Relaxed structures: Si0.8125Ge0.1875/Si0.875Sn0.125 on Si(001)

Each layer is strained to the substrate's lattice, and an alloy is one quasirandom cell.

A superlattice of the two layers (Ge9Si82Sn5), relaxed in r2SCAN:
96
Lattice="7.682 0 0 0 7.682 0 0 0 33.4887" pbc="T T T"
Si 0.014 0.005 0.637
Si 7.652 3.845 0.627
Si 3.866 3.973 0.716
Si 3.816 7.559 0.727
Si 5.779 3.893 2.049
Ge 1.9 3.862 2.059
Ge 5.777 7.634 2.057
Si 1.897 7.663 2.065
Si 1.925 1.899 3.437
Ge 5.752 1.95 3.441
Si 5.788 5.737 3.482
Si 1.89 5.785 3.476
Si 0.023 1.921 4.82
Si 3.813 1.921 4.838
Si 3.842 5.761 4.81
Si 7.679 5.761 4.853
Si 7.678 0.005 6.191
Si 0.004 3.835 6.192
Si 3.837 3.848 6.193
Si 3.844 7.674 6.192
Si 1.915 3.864 7.545
Si 1.915 7.658 7.545
Si 5.767 0.003 7.561
Si 5.767 3.837 7.561
Ge 1.898 1.924 8.926
Si 5.784 1.916 8.929
Si 1.895 5.756 8.92
Si 5.786 5.764 8.923
Ge 3.867 1.92 10.341
Si 7.659 1.92 10.338
Si 0.004 5.759 10.311
Ge 3.836 5.759 10.313
Si 3.863 3.844 11.73
Si 7.661 3.846 11.691
Si 0.027 7.674 11.686
Si 3.814 7.676 11.725
Si 1.915 0 13.1
Ge 1.916 3.834 13.106
Si 5.768 3.862 13.083
Ge 5.767 7.652 13.072
Si 1.915 1.89 14.508
Ge 5.771 1.936 14.495
Si 5.757 5.739 14.476
Si 1.928 5.784 14.487
Si 7.675 5.762 15.814
Si 0.02 1.909 15.899
Si 3.825 1.909 15.882
Si 3.851 5.762 15.858
Si 3.853 3.841 17.227
Si 7.676 3.876 17.197
Si 7.678 7.635 17.222
Si 3.853 7.671 17.251
Si 1.908 3.873 18.538
Si 5.781 3.855 18.604
Si 1.909 7.636 18.589
Si 5.782 7.654 18.62
Si 1.808 1.942 19.824
Si 5.882 1.917 19.936
Si 1.938 5.721 19.984
Si 5.753 5.75 20.03
Si 0.029 5.731 21.348
Si 0.062 1.941 21.352
Sn 3.79 1.938 21.362
Si 3.819 5.719 21.42
Si 0.145 7.665 22.656
Si 0.039 3.853 22.771
Si 3.688 7.571 22.815
Si 3.826 3.922 22.93
Sn 5.803 0.064 24.143
Si 5.817 3.798 24.158
Si 1.884 3.878 24.264
Si 1.864 7.634 24.253
Si 1.81 1.917 25.562
Si 5.895 2.049 25.661
Si 1.891 5.758 25.714
Sn 5.758 5.664 25.841
Sn 3.825 1.946 27.107
Si 0.038 1.953 27.106
Si 0.141 5.755 27.233
Si 3.678 5.75 27.256
Si 0.028 0.016 28.508
Si 0.054 3.847 28.551
Si 3.809 7.608 28.65
Si 3.788 3.927 28.692
Si 5.804 3.887 29.926
Si 5.803 7.646 29.91
Si 1.873 0.003 29.977
Si 1.874 3.85 30.021
Si 5.874 1.918 31.216
Si 1.802 1.919 31.311
Si 1.885 5.773 31.378
Si 5.793 5.774 31.36
Sn 3.864 1.92 32.747
Si 7.655 1.92 32.738
Si 3.839 5.772 32.72
Si 7.679 5.771 32.767
